Relaxed crystal structures

La2Mg3N4 (I4/mmm), relaxed in r2SCAN:
{"group": "I4/mmm", "cell": {"a": 4.159, "c": 18.254}, "sites": [["La", "4e", 0, 0, 0.4191], ["Mg", "2a", 0, 0, 0], ["Mg", "4d", 0, 0.5, 0.25], ["N", "4c", 0, 0.5, 0], ["N", "4e", 0, 0, 0.2912]]}

La2Mg3N4 (P63/mmc), relaxed in r2SCAN:
{"group": "P6_3/mmc", "cell": {"a": 3.62, "c": 24.296}, "sites": [["La", "4f", "1/3", "2/3", 0.5647], ["Mg", "2c", "1/3", "2/3", 0.25], ["Mg", "4e", 0, 0, 0.1663], ["N", "2a", 0, 0, 0], ["N", "2b", 0, 0, 0.25], ["N", "4f", "1/3", "2/3", 0.1281]]}

La2Mg3N4 (P-3m1), relaxed in r2SCAN:
{"group": "P-3m1", "cell": {"a": 3.616, "c": 73.134}, "sites": [["N", "1a", 0, 0, 0], ["La", "2d", "1/3", "2/3", 0.0215], ["N", "2d", "2/3", "1/3", 0.0429], ["La", "2c", 0, 0, 0.0644], ["N", "2d", "1/3", "2/3", 0.0859], ["La", "2d", "2/3", "1/3", 0.1074], ["N", "2c", 0, 0, 0.1289], ["La", "2d", "1/3", "2/3", 0.1503], ["N", "2d", "2/3", "1/3", 0.1718], ["La", "2c", 0, 0, 0.1933], ["N", "2d", "1/3", "2/3", 0.2147], ["La", "2d", "2/3", "1/3", 0.2363], ["N", "2c", 0, 0, 0.2573], ["Mg", "2d", "1/3", "2/3", 0.27], ["N", "2d", "1/3", "2/3", 0.2978], ["Mg", "2c", 0, 0, 0.2979], ["Mg", "2d", "1/3", "2/3", 0.3255], ["N", "2c", 0, 0, 0.3383], ["Mg", "2d", "2/3", "1/3", 0.351], ["N", "2d", "2/3", "1/3", 0.3787], ["Mg", "2c", 0, 0, 0.3787], ["Mg", "2d", "2/3", "1/3", 0.4064], ["N", "2c", 0, 0, 0.4191], ["Mg", "2d", "1/3", "2/3", 0.4318], ["N", "2d", "1/3", "2/3", 0.4596], ["Mg", "2c", 0, 0, 0.4596], ["Mg", "2d", "1/3", "2/3", 0.4873], ["N", "1b", 0, 0, 0.5]]}

La2Mg3N4 (C2/c), relaxed in r2SCAN:
{"group": "C2/c", "cell": {"a": 10.905, "b": 8.992, "c": 5.507, "beta": 92.65}, "sites": [["La", "8f", 0.1101, 0.1521, 0.504], ["Mg", "4e", 0, 0.4637, 0.25], ["Mg", "8f", 0.3091, 0.1219, 0.0682], ["N", "8f", 0.1163, 0.1559, 0.0374], ["N", "8f", 0.3676, 0.0854, 0.4435]]}

La2Mg3N4 (C2/m), relaxed in r2SCAN:
{"group": "C2/m", "cell": {"a": 13.303, "b": 3.732, "c": 6.575, "beta": 118.69}, "sites": [["La", "4i", 0.2428, 0, 0.7587], ["Mg", "2a", 0, 0, 0], ["Mg", "4i", 0.5522, 0, 0.3788], ["N", "4i", 0.1282, 0, 0.3204], ["N", "4i", 0.375, 0, 0.2317]]}

La2Mg3N4 (P3m1), relaxed in r2SCAN:
{"group": "P3m1", "cell": {"a": 3.617, "c": 12.197}, "sites": [["N", "1a", 0, 0, 0], ["La", "1b", "1/3", "2/3", 0.1213], ["N", "1c", "2/3", "1/3", 0.2561], ["Mg", "1a", 0, 0, 0.3228], ["Mg", "1c", "2/3", "1/3", 0.4775], ["N", "1a", 0, 0, 0.4913], ["Mg", "1a", 0, 0, 0.6581], ["N", "1b", "1/3", "2/3", 0.7451], ["La", "1c", "2/3", "1/3", 0.8634]]}

La2Mg3N4 (R-3m), relaxed in r2SCAN:
{"group": "R-3m", "cell": {"a": 3.62, "c": 72.881}, "sites": [["La", "3a", 0, 0, 0], ["La", "3b", 0, 0, 0.5], ["La", "6c", 0, 0, 0.1235], ["Mg", "6c", 0, 0, 0.2994], ["Mg", "6c", 0, 0, 0.3951], ["Mg", "6c", 0, 0, 0.2437], ["N", "6c", 0, 0, 0.3545], ["N", "6c", 0, 0, 0.2716], ["N", "6c", 0, 0, 0.4357], ["N", "6c", 0, 0, 0.1882]]}

La2Mg3N4 (P21/m), relaxed in r2SCAN:
{"group": "P2_1/m", "cell": {"a": 6.284, "b": 7.593, "c": 5.846, "beta": 90.74}, "sites": [["La", "2a", 0, 0, 0], ["La", "2e", 0.5084, 0.25, -0.0549], ["Mg", "2e", 0.8276, 0.75, 0.6023], ["Mg", "4f", 0.3207, -0.055, 0.5919], ["N", "2e", 0.8541, 0.25, 0.2429], ["N", "2e", 0.8231, 0.75, 0.2456], ["N", "4f", 0.3558, 0.0307, 0.2589]]}

La2Mg3N4 (P21/c), relaxed in r2SCAN:
{"group": "P2_1/c", "cell": {"a": 5.818, "b": 7.733, "c": 12.472, "beta": 91.15}, "sites": [["La", "4e", 0.0162, 0.0025, 0.2518], ["La", "4e", 0.0462, 0.2508, 0.4988], ["Mg", "4e", 0.3954, 0.5328, 0.0937], ["Mg", "4e", 0.4041, 0.7427, 0.3344], ["Mg", "4e", 0.4346, 0.5926, 0.5834], ["N", "4e", 0.244, 0.7442, 0.176], ["N", "4e", 0.2443, 0.2015, 0.6624], ["N", "4e", 0.2573, 0.5305, 0.9243], ["N", "4e", 0.2611, 0.5356, 0.4318]]}

La2Mg3N4 (P21/m), relaxed in r2SCAN:
{"group": "P2_1/m", "cell": {"a": 6.338, "b": 7.383, "c": 23.584, "beta": 91.18}, "sites": [["La", "2e", 0.1627, 0.25, 0.4341], ["La", "2e", 0.49, 0.25, 0.3093], ["La", "2e", 0.4946, 0.25, 0.7098], ["La", "2e", 0.825, 0.25, 0.5678], ["La", "4f", 0.0089, 0.0087, 0.6971], ["La", "4f", 0.3292, 0.003, 0.565], ["Mg", "2e", 0.1557, 0.25, 0.9728], ["Mg", "2e", 0.4707, 0.25, 0.091], ["Mg", "2e", 0.8026, 0.25, 0.2054], ["Mg", "2e", 0.8454, 0.25, 0.8534], ["Mg", "4f", 0.0114, 0.5539, 0.912], ["Mg", "4f", 0.2947, 0.0439, 0.2028], ["Mg", "4f", 0.3264, 0.5561, 0.0283], ["Mg", "4f", 0.3569, 0.0556, 0.852], ["N", "2a", 0, 0, 0], ["N", "2c", 0, 0, 0.5], ["N", "2e", 0.1224, 0.25, 0.2433], ["N", "2e", 0.1515, 0.25, 0.8853], ["N", "2e", 0.1812, 0.25, 0.6301], ["N", "2e", 0.4651, 0.25, 0.0039], ["N", "2e", 0.4998, 0.25, 0.5005], ["N", "2e", 0.7867, 0.25, 0.1197], ["N", "2e", 0.815, 0.25, 0.3699], ["N", "2e", 0.8208, 0.25, 0.7628], ["N", "4f", 0.3003, 0.0034, 0.3669], ["N", "4f", 0.3123, 0.5029, 0.1165], ["N", "4f", 0.3837, 0.5239, 0.765]]}

La2Mg3N4 (P21/m), no spin, relaxed in r2SCAN:
{"group": "P2_1/m", "cell": {"a": 6.328, "b": 7.432, "c": 11.807, "beta": 91.01}, "sites": [["N", "2a", 0, 0, 0], ["N", "2e", 0.5262, 0.25, -0.0031], ["Mg", "2e", 0.8359, 0.25, 0.0576], ["Mg", "4f", 0.3286, 0.0558, 0.0644], ["Mg", "2e", 0.4832, 0.75, 0.1747], ["Mg", "4f", 0.9785, 0.9552, 0.1709], ["N", "2e", 0.8048, 0.75, 0.252], ["N", "2e", 0.8574, 0.25, 0.2388], ["N", "4f", 0.303, 0.9762, 0.2365], ["La", "2e", 0.1576, 0.75, 0.3853], ["La", "2e", 0.1767, 0.25, 0.3489], ["La", "4f", 0.6591, 0.0054, 0.3673], ["N", "2c", 0, 0, 0.5], ["N", "2e", 0.5058, 0.25, 0.5006]]}

La2Mg3N4 (P21/m), relaxed in r2SCAN:
{"group": "P2_1/m", "cell": {"a": 8.605, "b": 3.575, "c": 8.765, "beta": 93.7}, "sites": [["La", "2e", 0.1591, 0.25, 0.4224], ["La", "2e", 0.7598, 0.25, 0.199], ["Mg", "2e", 0.3998, 0.25, 0.0801], ["Mg", "2e", 0.4798, 0.25, 0.6187], ["Mg", "2e", 0.9427, 0.25, 0.8898], ["N", "2e", 0.0407, 0.25, 0.6682], ["N", "2e", 0.156, 0.25, 0.0403], ["N", "2e", 0.4683, 0.25, 0.8486], ["N", "2e", 0.6552, 0.25, 0.4649]]}
